Relaxed crystal structures

TiSnO4 (Pmn21), relaxed in r2SCAN:
{"group": "Pmn2_1", "cell": {"a": 3.077, "b": 9.373, "c": 4.679}, "sites": [["Ti", "2a", 0, 0.1183, 0], ["Sn", "2a", 0, 0.6314, -0.0004], ["O", "2a", 0, 0.2675, 0.296], ["O", "2a", 0, 0.9742, 0.695], ["O", "2a", 0, 0.7872, 0.3153], ["O", "2a", 0, 0.4714, 0.6954]]}

Ti3SnO8 (P-421m), relaxed in r2SCAN:
{"group": "P-42_1m", "cell": {"a": 4.635, "c": 12.101}, "sites": [["Sn", "2c", 0, 0.5, 0.0657], ["Ti", "2c", 0, 0.5, 0.318], ["Ti", "2c", 0, 0.5, 0.5607], ["Ti", "2c", 0, 0.5, 0.8028], ["O", "4e", 0.309, 0.809, 0.0698], ["O", "4e", 0.3054, 0.8054, 0.3175], ["O", "4e", 0.3052, 0.8052, 0.5604], ["O", "4e", 0.3007, 0.8007, 0.8012]]}
